Relaxed crystal structures

KAlBr4 (I41/a), relaxed in r2SCAN:
{"group": "I4_1/a", "origin": 2, "cell": {"a": 7.012, "c": 16.619}, "sites": [["K", "4a", 0, 0.25, 0.125], ["Al", "4b", 0, 0.25, 0.625], ["Br", "16f", 0.135, 0.0103, 0.7024]]}
